Relaxed structures from a DFT study of SiH3SiH2 adsorbed on Ru(0001) precovered with 11.8 Si per nm²

They can include metastable forms and reference structures, such as a clean host or a free molecule. Learned potentials proposed many of the starting structures, and made any amorphous part.

A slab (H5Ru64Si14), relaxed in rev-vdW-DF2 with the first 32 atoms held:
83
Lattice="10.8425 0 0 -5.4212 9.3898 0 0 0 27.5" pbc="T T F"
Ru 0 1.565 6
Ru 2.711 1.565 6
Ru 5.421 1.565 6
Ru 8.132 1.565 6
Ru -1.355 3.912 6
Ru 1.355 3.912 6
Ru 4.066 3.912 6
Ru 6.777 3.912 6
Ru -2.711 6.26 6
Ru 0 6.26 6
Ru 2.711 6.26 6
Ru 5.421 6.26 6
Ru -4.066 8.607 6
Ru -1.355 8.607 6
Ru 1.355 8.607 6
Ru 4.066 8.607 6
Ru 1.355 0.783 8.138
Ru 4.066 0.783 8.138
Ru 6.777 0.783 8.138
Ru 9.487 0.783 8.138
Ru 0 3.13 8.138
Ru 2.711 3.13 8.138
Ru 5.421 3.13 8.138
Ru 8.132 3.13 8.138
Ru -1.355 5.477 8.138
Ru 1.355 5.477 8.138
Ru 4.066 5.477 8.138
Ru 6.777 5.477 8.138
Ru -2.711 7.825 8.138
Ru 0 7.825 8.138
Ru 2.711 7.825 8.138
Ru 5.421 7.825 8.138
Ru 0.003 1.583 10.207
Ru 2.717 1.562 10.21
Ru 8.129 1.57 10.217
Ru 1.341 3.901 10.207
Ru 6.766 3.921 10.24
Ru 2.749 6.25 10.24
Ru -2.723 6.265 10.24
Ru -0.007 6.259 10.218
Ru 4.093 8.58 10.24
Ru 5.439 1.562 10.259
Ru -1.334 3.901 10.261
Ru 4.087 3.938 10.253
Ru 5.392 6.276 10.296
Ru -4.077 8.577 10.255
Ru -1.344 8.594 10.258
Ru 1.364 8.602 10.296
Ru 1.371 0.82 12.282
Ru 4.062 0.788 12.336
Ru 9.484 0.835 12.272
Ru 2.686 3.099 12.28
Ru 8.134 3.136 12.348
Ru 1.308 5.454 12.272
Ru 5.416 3.117 12.388
Ru -1.36 5.473 12.352
Ru 6.794 5.468 12.418
Ru -2.701 7.837 12.388
Ru 2.726 7.816 12.402
Ru 6.805 0.792 12.456
Ru 0.007 7.795 12.456
Ru 0.028 3.114 12.688
Ru 4.006 5.423 12.825
Ru 5.438 7.905 12.813
Si 5.39 1.512 14.32
Si 1.648 2.181 14.317
Si 9.262 2.218 14.328
Si 3.883 3.499 14.341
Si -2.696 4.675 14.297
Si 0 4.952 14.329
Si 2.219 6.214 14.343
Si -1.323 8.672 14.31
Si -3.805 8.967 14.341
Si 3.861 9.054 14.342
Si 5.644 6.146 14.39
Si 1.441 8.556 14.433
Si 5.797 6.024 16.729
H -1.928 6.795 16.805
H 5.776 4.569 17.087
H 4.555 6.66 17.284
Si -3.136 7.056 17.644
H -3.352 8.529 17.754
H -2.909 6.491 19.01

A slab (H5Ru64Si14), relaxed in rev-vdW-DF2 with the first 32 atoms held:
83
Lattice="10.8425 0 0 -5.4212 9.3898 0 0 0 27.5" pbc="T T F"
Ru 0 1.565 6
Ru 2.711 1.565 6
Ru 5.421 1.565 6
Ru 8.132 1.565 6
Ru -1.355 3.912 6
Ru 1.355 3.912 6
Ru 4.066 3.912 6
Ru 6.777 3.912 6
Ru -2.711 6.26 6
Ru 0 6.26 6
Ru 2.711 6.26 6
Ru 5.421 6.26 6
Ru -4.066 8.607 6
Ru -1.355 8.607 6
Ru 1.355 8.607 6
Ru 4.066 8.607 6
Ru 1.355 0.783 8.138
Ru 4.066 0.783 8.138
Ru 6.777 0.783 8.138
Ru 9.487 0.783 8.138
Ru 0 3.13 8.138
Ru 2.711 3.13 8.138
Ru 5.421 3.13 8.138
Ru 8.132 3.13 8.138
Ru -1.355 5.477 8.138
Ru 1.355 5.477 8.138
Ru 4.066 5.477 8.138
Ru 6.777 5.477 8.138
Ru -2.711 7.825 8.138
Ru 0 7.825 8.138
Ru 2.711 7.825 8.138
Ru 5.421 7.825 8.138
Ru 0.004 1.583 10.207
Ru 2.717 1.561 10.212
Ru 8.13 1.571 10.217
Ru 1.341 3.899 10.207
Ru 6.765 3.921 10.241
Ru -2.724 6.266 10.24
Ru -0.007 6.259 10.216
Ru 2.749 6.25 10.239
Ru 4.095 8.579 10.24
Ru 5.437 1.562 10.258
Ru -1.334 3.9 10.26
Ru 4.086 3.938 10.254
Ru 5.393 6.277 10.296
Ru -4.078 8.575 10.254
Ru -1.345 8.594 10.26
Ru 1.364 8.602 10.294
Ru 1.369 0.818 12.281
Ru 4.061 0.785 12.34
Ru 9.484 0.835 12.271
Ru 2.686 3.098 12.282
Ru 8.134 3.135 12.349
Ru -1.358 5.473 12.347
Ru 1.307 5.453 12.27
Ru 5.415 3.116 12.388
Ru 6.793 5.467 12.42
Ru -2.702 7.837 12.388
Ru 2.726 7.817 12.399
Ru 6.805 0.792 12.451
Ru 0.007 7.795 12.455
Ru 0.028 3.114 12.698
Ru 4.003 5.421 12.815
Ru 5.438 7.904 12.844
Si 5.393 1.511 14.317
Si 1.651 2.175 14.317
Si 9.26 2.218 14.33
Si 3.886 3.504 14.345
Si -2.682 4.686 14.293
Si 0.002 4.959 14.33
Si 2.217 6.22 14.335
Si -1.322 8.663 14.319
Si -3.794 8.973 14.346
Si 3.85 9.063 14.343
Si 5.628 6.118 14.397
Si 1.439 8.563 14.431
Si 5.812 5.917 16.733
H 6.082 4.478 17.049
H -3.849 6.732 17.165
H 3.488 7.996 17.459
H 2.746 5.675 17.565
Si 3.869 6.612 17.866
H 4.141 6.591 19.337

A slab (H5Ru64Si14), relaxed in rev-vdW-DF2 with the first 32 atoms held:
83
Lattice="10.8425 0 0 -5.4212 9.3898 0 0 0 27.5" pbc="T T F"
Ru 0 1.565 6
Ru 2.711 1.565 6
Ru 5.421 1.565 6
Ru 8.132 1.565 6
Ru -1.355 3.912 6
Ru 1.355 3.912 6
Ru 4.066 3.912 6
Ru 6.777 3.912 6
Ru -2.711 6.26 6
Ru 0 6.26 6
Ru 2.711 6.26 6
Ru 5.421 6.26 6
Ru -4.066 8.607 6
Ru -1.355 8.607 6
Ru 1.355 8.607 6
Ru 4.066 8.607 6
Ru 1.355 0.783 8.138
Ru 4.066 0.783 8.138
Ru 6.777 0.783 8.138
Ru 9.487 0.783 8.138
Ru 0 3.13 8.138
Ru 2.711 3.13 8.138
Ru 5.421 3.13 8.138
Ru 8.132 3.13 8.138
Ru -1.355 5.477 8.138
Ru 1.355 5.477 8.138
Ru 4.066 5.477 8.138
Ru 6.777 5.477 8.138
Ru -2.711 7.825 8.138
Ru 0 7.825 8.138
Ru 2.711 7.825 8.138
Ru 5.421 7.825 8.138
Ru 0.004 1.584 10.207
Ru 2.717 1.561 10.212
Ru 8.129 1.571 10.216
Ru 1.341 3.9 10.207
Ru 6.765 3.921 10.24
Ru 2.749 6.249 10.24
Ru -2.724 6.265 10.241
Ru -0.007 6.258 10.217
Ru 4.094 8.579 10.239
Ru 5.438 1.562 10.26
Ru -1.334 3.9 10.261
Ru 4.088 3.939 10.254
Ru 5.392 6.276 10.296
Ru -4.077 8.577 10.254
Ru -1.345 8.595 10.258
Ru 1.365 8.602 10.294
Ru 1.371 0.82 12.282
Ru 4.062 0.785 12.34
Ru 9.484 0.836 12.27
Ru 2.687 3.1 12.281
Ru 8.134 3.135 12.347
Ru -1.359 5.473 12.349
Ru 1.308 5.454 12.271
Ru 5.415 3.117 12.388
Ru 6.794 5.468 12.419
Ru -2.702 7.838 12.388
Ru 2.726 7.815 12.399
Ru 6.806 0.792 12.455
Ru 0.006 7.796 12.452
Ru 0.028 3.114 12.698
Ru 4.006 5.423 12.843
Ru 5.439 7.907 12.818
Si 5.39 1.508 14.319
Si 1.653 2.177 14.317
Si 9.259 2.214 14.33
Si 3.885 3.494 14.346
Si -2.689 4.675 14.293
Si -0.002 4.957 14.33
Si 2.208 6.219 14.341
Si -1.323 8.659 14.317
Si -3.802 8.968 14.345
Si 3.853 9.055 14.336
Si 5.646 6.15 14.397
Si 1.437 8.557 14.432
Si 5.907 6.075 16.733
H 5.812 4.638 17.149
H -3.563 6.578 17.058
H 2.925 6.995 17.453
H 4.536 8.82 17.593
Si 4.308 7.372 17.875
H 4.455 7.13 19.343

A slab (Ru64Si12), relaxed in rev-vdW-DF2 with the first 32 atoms held:
76
Lattice="10.8425 0 0 -5.4212 9.3898 0 0 0 27.5" pbc="T T F"
Ru 0 1.565 6
Ru 2.711 1.565 6
Ru 5.421 1.565 6
Ru 8.132 1.565 6
Ru -1.355 3.912 6
Ru 1.355 3.912 6
Ru 4.066 3.912 6
Ru 6.777 3.912 6
Ru -2.711 6.26 6
Ru 0 6.26 6
Ru 2.711 6.26 6
Ru 5.421 6.26 6
Ru -4.066 8.607 6
Ru -1.355 8.607 6
Ru 1.355 8.607 6
Ru 4.066 8.607 6
Ru 1.355 0.783 8.138
Ru 4.066 0.783 8.138
Ru 6.777 0.783 8.138
Ru 9.487 0.783 8.138
Ru 0 3.13 8.138
Ru 2.711 3.13 8.138
Ru 5.421 3.13 8.138
Ru 8.132 3.13 8.138
Ru -1.355 5.477 8.138
Ru 1.355 5.477 8.138
Ru 4.066 5.477 8.138
Ru 6.777 5.477 8.138
Ru -2.711 7.825 8.138
Ru 0 7.825 8.138
Ru 2.711 7.825 8.138
Ru 5.421 7.825 8.138
Ru 0.006 1.582 10.21
Ru 2.715 1.563 10.218
Ru 8.129 1.577 10.228
Ru 1.344 3.898 10.211
Ru 6.767 3.91 10.221
Ru -2.713 6.269 10.221
Ru -0.012 6.257 10.228
Ru 2.749 6.251 10.239
Ru 4.093 8.579 10.239
Ru 5.438 1.559 10.255
Ru -1.336 3.901 10.271
Ru 4.087 3.939 10.257
Ru 5.379 6.284 10.278
Ru -4.078 8.575 10.256
Ru -1.341 8.595 10.256
Ru 1.368 8.6 10.301
Ru 1.371 0.815 12.289
Ru 4.064 0.783 12.34
Ru 9.491 0.831 12.276
Ru 2.69 3.099 12.291
Ru 1.313 5.45 12.275
Ru 6.778 5.477 12.318
Ru 5.421 3.114 12.384
Ru 8.12 3.143 12.376
Ru -1.373 5.481 12.375
Ru -2.698 7.833 12.385
Ru 2.736 7.81 12.411
Ru 6.807 0.789 12.462
Ru 0.009 7.795 12.462
Ru 0.026 3.114 12.709
Ru 4.035 5.427 12.852
Ru 5.45 7.877 12.862
Si 5.393 1.505 14.317
Si 1.663 2.168 14.322
Si 9.253 2.218 14.335
Si 8.036 4.75 14.295
Si -0.004 4.962 14.334
Si 2.22 6.212 14.343
Si -1.317 8.66 14.318
Si 3.859 9.058 14.345
Si 3.914 3.5 14.35
Si 5.807 6.03 14.427
Si 1.444 8.555 14.436
Si -3.781 8.951 14.351
